Relaxed structures: Ba2PbB6O12

One point defect at a time was put into Ba2PbB6O12: B vacancy; O vacancy (next to 2 B); Ba vacancy. The perfect cell has 42 atoms. Its lattice was held, and the atoms relaxed.

Ba2PbB6O12 (R-3), relaxed in HSE06:
{"group": "R-3", "cell": {"a": 7.22, "c": 19.089}, "sites": [["B", "18f", 0.039, 0.2129, 0.5795], ["Ba", "6c", 0, 0, 0.2005], ["O", "18f", 0.0058, 0.2634, 0.9081], ["O", "18f", 0.0375, 0.2065, 0.4186], ["Pb", "3a", 0, 0, 0]]}

Ba2PbB6O12 (R-3), relaxed in PBEsol:
{"group": "R-3", "cell": {"a": 7.191, "c": 18.695}, "sites": [["B", "18f", 0.0393, 0.8248, 0.5789], ["Ba", "6c", 0, 0, 0.2015], ["O", "18f", 0.0095, 0.7458, 0.9075], ["O", "18f", 0.0378, 0.829, 0.419], ["Pb", "3a", 0, 0, 0]]}

A neutral B vacancy in Ba2PbB6O12 (R-3), 42-atom cell, spin-polarized, relaxed in HSE06:
41
Lattice="-3.6101 6.2529 0 7.2202 0 0 -3.6101 2.0843 -12.7258" pbc="T T T"
O -2.72 5.096 -10.976
B -2.186 6.398 -10.929
O -3.106 7.448 -10.924
O 2.638 3.612 -10.78
B -4.084 4.833 -10.848
O -4.942 5.936 -10.764
O -0.882 6.57 -10.844
B -4.487 7.257 -10.772
O -1.671 2.036 -10.588
Ba 0.011 4.063 -10.225
Ba 3.565 1.942 -8.852
O -2.291 6.469 -7.983
O 0.719 2.492 -7.904
O -1.663 4.15 -7.906
B -2.583 5.116 -7.874
O -3.935 4.759 -7.841
O 0.968 5.403 -7.766
B -3.251 7.465 -7.82
B 2.277 5.702 -7.721
O -4.567 7.04 -7.613
Pb -0.02 4.024 -6.379
O 2.648 1.822 -5.372
O -0.962 5.725 -5.395
O 1.961 4.155 -5.216
B 2.87 3.151 -5.124
B -0.323 6.868 -4.955
O -0.487 2.771 -4.896
O 4.078 3.697 -4.794
O 0.695 6.82 -4.109
Ba -4.008 6.633 -4.027
Ba -0.133 4.448 -2.831
O 2.61 3.328 -1.986
O -2.803 4.891 -1.992
O 0.829 1.787 -1.864
B 3.972 3.638 -1.939
B 2.135 2.03 -1.781
O 4.868 2.582 -1.766
B 4.45 1.258 -1.619
O 3.07 1.041 -1.477
O 1.697 6.495 -1.497
Pb 0.026 0.141 -0.243

A neutral B vacancy in Ba2PbB6O12 (R-3), 42-atom cell, spin-polarized, relaxed in PBEsol:
41
Lattice="-3.5957 6.228 0 7.1915 0 0 -3.5957 2.076 -12.463" pbc="T T T"
O -2.712 5.124 -10.739
B -2.193 6.44 -10.711
O -0.878 6.627 -10.659
O -3.126 7.489 -10.692
B -4.083 4.846 -10.614
B -4.514 7.279 -10.555
O 2.614 3.614 -10.539
O -4.96 5.947 -10.542
O -1.729 2.088 -10.402
Ba -0.016 4.099 -10.04
Ba 3.529 1.983 -8.579
O 0.717 2.544 -7.786
O -1.741 4.127 -7.772
O -2.316 6.474 -7.811
O -4.008 4.785 -7.668
B -2.645 5.122 -7.714
O 0.866 5.479 -7.657
B -3.274 7.491 -7.706
B 2.186 5.757 -7.615
O -4.612 7.101 -7.557
Pb -0.089 4.027 -6.238
O 2.77 1.844 -5.315
O -0.963 5.73 -5.203
B 2.912 3.198 -5.001
O 1.806 4.047 -4.999
B -0.225 6.869 -4.856
O -0.583 2.678 -4.782
O 4.048 3.853 -4.715
O 0.843 6.779 -4.066
Ba -3.849 6.411 -3.892
Ba -0.063 4.356 -2.702
O 0.847 1.731 -1.867
O 2.663 3.252 -1.91
B 4.037 3.537 -1.851
B 2.166 1.943 -1.782
O -2.684 4.793 -1.843
O 4.925 2.459 -1.71
B 4.484 1.129 -1.642
O 3.088 0.915 -1.544
O 1.725 6.314 -1.491
Pb 0.039 0.086 -0.137

A neutral B vacancy in Ba2PbB6O12 (R-3), 42-atom cell, spin-polarized, relaxed in r2SCAN:
41
Lattice="-3.6153 6.2618 0 7.2306 0 0 -3.6153 2.0873 -12.4433" pbc="T T T"
O -2.717 5.147 -10.782
B -2.198 6.462 -10.741
O -0.89 6.654 -10.686
O -3.137 7.5 -10.707
O 2.666 3.63 -10.566
B -4.081 4.861 -10.639
O -4.956 5.957 -10.543
B -4.518 7.289 -10.543
O -1.712 2.05 -10.35
Ba -0.001 4.1 -10.075
Ba 3.555 1.972 -8.531
O 0.697 2.529 -7.758
O -1.732 4.172 -7.783
O -2.339 6.502 -7.825
O -4.006 4.803 -7.682
B -2.646 5.147 -7.726
B -3.295 7.512 -7.674
O 0.907 5.472 -7.633
B 2.22 5.759 -7.582
O -4.62 7.099 -7.478
Pb -0.092 4.052 -6.232
O 2.71 1.84 -5.279
O -0.993 5.763 -5.24
B 2.895 3.185 -5.027
O 1.874 4.107 -5.037
O -0.605 2.745 -4.776
O 4.076 3.812 -4.816
B -0.286 6.891 -4.833
O 0.755 6.819 -4.019
Ba -3.926 6.526 -3.912
Ba -0.06 4.412 -2.668
O 0.88 1.756 -1.856
O 2.689 3.277 -1.932
O -2.717 4.826 -1.9
B 4.056 3.576 -1.847
B 2.187 1.981 -1.74
O 4.939 2.506 -1.64
B 4.501 1.18 -1.525
O 3.109 0.981 -1.399
O 1.724 6.407 -1.406
Pb 0.066 0.089 -0.116

A neutral O vacancy (next to 2 B) in Ba2PbB6O12 (R-3), 42-atom cell, relaxed in HSE06:
41
Lattice="-3.6101 6.2529 0 7.2202 0 0 -3.6101 2.0843 -12.7258" pbc="T T T"
Pb -0.025 8.266 -12.7
O 2.681 3.612 -11.095
B -4.078 4.858 -11.116
O -2.719 5.157 -11.109
O -4.971 5.933 -11.101
B -4.556 7.266 -11.062
O -3.175 7.496 -11.074
O -1.783 2.036 -10.984
B -2.233 6.467 -11.028
O -0.937 6.685 -10.898
Ba -0.005 4.125 -10.216
Ba 3.609 2.053 -8.866
O 0.913 5.787 -8.166
O 0.96 2.548 -8.107
O -1.864 4.128 -8.133
O -4.077 4.941 -8.069
B 2.217 5.984 -8.073
B 0.479 1.319 -8.016
B -2.693 5.155 -8.044
O -2.259 6.478 -7.953
O -4.497 7.287 -8.005
Pb -0.005 4.207 -6.351
O 4.497 1.09 -4.805
O 4.108 3.44 -4.828
B 3.132 0.825 -4.704
O 2.269 1.929 -4.693
B -2.201 2.388 -4.739
B 2.73 3.247 -4.713
O -0.896 2.57 -4.606
O 1.918 4.289 -4.613
O -0.968 5.853 -4.601
Ba -3.607 6.342 -3.781
Ba 0.089 4.302 -2.526
O 5.346 0.363 -1.778
B 4.396 1.279 -1.655
O 0.817 1.681 -1.654
B 4.139 3.063 -1.653
O -2.396 4.182 -1.737
O 3.05 0.803 -1.555
B 2.128 1.857 -1.584
O 2.706 3.132 -1.575

A neutral O vacancy (next to 2 B) in Ba2PbB6O12 (R-3), 42-atom cell, relaxed in PBEsol:
41
Lattice="-3.5957 6.228 0 7.1915 0 0 -3.5957 2.076 -12.463" pbc="T T T"
B -4.068 4.804 -10.87
O -2.7 5.099 -10.863
O -4.966 5.887 -10.874
O -1.783 2.031 -10.771
O 2.651 3.555 -10.838
B -2.212 6.417 -10.791
B -4.541 7.224 -10.837
O -3.153 7.456 -10.846
O -0.905 6.63 -10.669
Ba -0.001 4.087 -10.037
Ba 3.597 2.039 -8.681
O 0.973 2.553 -7.953
O -1.839 4.081 -7.974
O 0.888 5.754 -8.016
B 0.485 1.317 -7.865
O -4.061 4.899 -7.914
B -2.671 5.118 -7.89
B 2.202 5.95 -7.926
O -4.485 7.262 -7.86
O -2.23 6.447 -7.795
Pb 0.003 4.196 -6.229
O 4.492 1.09 -4.718
O 4.101 3.457 -4.708
B 3.121 0.827 -4.602
O 2.248 1.933 -4.58
B -2.179 2.395 -4.621
B 2.716 3.258 -4.597
O -0.866 2.574 -4.471
O 1.902 4.31 -4.502
O -0.971 5.822 -4.499
Ba -3.589 6.333 -3.72
Ba 0.091 4.304 -2.459
O 5.326 0.365 -1.767
O -2.394 4.214 -1.68
B 4.377 1.292 -1.634
O 0.779 1.692 -1.615
B 4.115 3.079 -1.619
O 3.025 0.806 -1.52
B 2.098 1.866 -1.545
O 2.675 3.152 -1.533
Pb 3.574 6.114 -0.001

A neutral O vacancy (next to 2 B) in Ba2PbB6O12 (R-3), 42-atom cell, relaxed in r2SCAN:
41
Lattice="-3.6153 6.2618 0 7.2306 0 0 -3.6153 2.0873 -12.4433" pbc="T T T"
Pb -0.039 8.232 -12.436
B -4.085 4.835 -10.883
O -2.723 5.139 -10.859
O -4.982 5.916 -10.903
O -3.184 7.485 -10.853
O -1.796 2.015 -10.767
O 2.682 3.589 -10.844
B -2.238 6.455 -10.779
B -4.57 7.253 -10.849
O -0.942 6.675 -10.629
Ba -0.005 4.106 -10.056
Ba 3.622 2.053 -8.622
O 0.924 5.783 -8.019
O 0.969 2.549 -7.926
O -1.85 4.13 -7.947
O -4.071 4.939 -7.886
B 2.228 5.983 -7.905
B 0.488 1.319 -7.821
B -2.683 5.156 -7.847
O -4.498 7.292 -7.829
O -2.252 6.483 -7.727
Pb 0.014 4.228 -6.219
O 4.515 1.101 -4.763
O 4.126 3.458 -4.759
B -2.191 2.402 -4.666
B 3.15 0.835 -4.611
O 2.284 1.943 -4.575
B 2.746 3.266 -4.608
O -0.886 2.582 -4.504
O 1.936 4.31 -4.486
O -0.954 5.871 -4.485
Ba -3.596 6.359 -3.732
Ba 0.094 4.325 -2.422
O 5.33 0.394 -1.771
O -2.436 4.222 -1.724
B 4.384 1.309 -1.611
O 0.791 1.703 -1.567
B 4.121 3.094 -1.609
O 3.033 0.826 -1.46
B 2.104 1.879 -1.489
O 2.683 3.161 -1.482

A neutral Ba vacancy in Ba2PbB6O12 (R-3), 42-atom cell, relaxed in HSE06:
{"group": "R3", "cell": {"a": 7.22, "c": 38.177}, "sites": [["B", "9b", 0.0332, 0.8222, 0.2171], ["B", "9b", 0.0596, 0.8438, 0.6995], ["B", "9b", 0.154, 0.458, 0.4535], ["B", "9b", 0.1759, 0.4501, 0.9647], ["Ba", "3a", 0, 0, 0.0964], ["Ba", "3a", 0, 0, 0.5984], ["Ba", "3a", 0, 0, 0.8992], ["O", "9b", 0.0131, 0.7365, 0.5537], ["O", "9b", 0.0198, 0.2444, 0.9633], ["O", "9b", 0.0279, 0.8248, 0.7861], ["O", "9b", 0.0578, 0.8453, 0.2975], ["O", "9b", 0.0665, 0.3808, 0.1223], ["O", "9b", 0.1149, 0.6915, 0.7001], ["O", "9b", 0.1603, 0.4622, 0.8829], ["O", "9b", 0.1798, 0.4545, 0.3662], ["Pb", "3a", 0, 0, 0.4864], ["Pb", "3a", 0, 0, 0.9993]]}

A neutral Ba vacancy in Ba2PbB6O12 (R-3), 42-atom cell, relaxed in PBEsol:
{"group": "R3", "cell": {"a": 7.191, "c": 37.389}, "sites": [["B", "9b", 0.0278, 0.2097, 0.2126], ["B", "9b", 0.056, 0.2173, 0.7032], ["B", "9b", 0.1552, 0.7022, 0.4499], ["B", "9b", 0.172, 0.7212, 0.9666], ["Ba", "3a", 0, 0, 0.1017], ["Ba", "3a", 0, 0, 0.4006], ["Ba", "3a", 0, 0, 0.9023], ["O", "9b", 0.0133, 0.7707, 0.9659], ["O", "9b", 0.0248, 0.2904, 0.543], ["O", "9b", 0.0338, 0.2075, 0.7838], ["O", "9b", 0.054, 0.2132, 0.3], ["O", "9b", 0.0756, 0.6814, 0.114], ["O", "9b", 0.1012, 0.4237, 0.7049], ["O", "9b", 0.155, 0.6929, 0.8803], ["O", "9b", 0.1742, 0.7215, 0.3702], ["Pb", "3a", 0, 0, 0.0007], ["Pb", "3a", 0, 0, 0.5111]]}

A neutral Ba vacancy in Ba2PbB6O12 (R-3), 42-atom cell, relaxed in r2SCAN:
{"group": "R3", "cell": {"a": 7.231, "c": 37.33}, "sites": [["B", "9b", 0.0359, 0.8232, 0.2163], ["B", "9b", 0.0566, 0.8411, 0.6999], ["B", "9b", 0.1532, 0.4574, 0.4544], ["B", "9b", 0.1742, 0.4501, 0.9639], ["Ba", "3a", 0, 0, 0.0983], ["Ba", "3a", 0, 0, 0.6002], ["Ba", "3a", 0, 0, 0.8971], ["O", "9b", 0.0111, 0.7395, 0.5525], ["O", "9b", 0.0162, 0.2449, 0.9622], ["O", "9b", 0.0274, 0.8242, 0.7868], ["O", "9b", 0.0559, 0.8436, 0.2968], ["O", "9b", 0.0665, 0.3795, 0.1235], ["O", "9b", 0.1086, 0.6861, 0.7006], ["O", "9b", 0.1615, 0.461, 0.8823], ["O", "9b", 0.1773, 0.4549, 0.3665], ["Pb", "3a", 0, 0, 0.489], ["Pb", "3a", 0, 0, 0.9992]]}
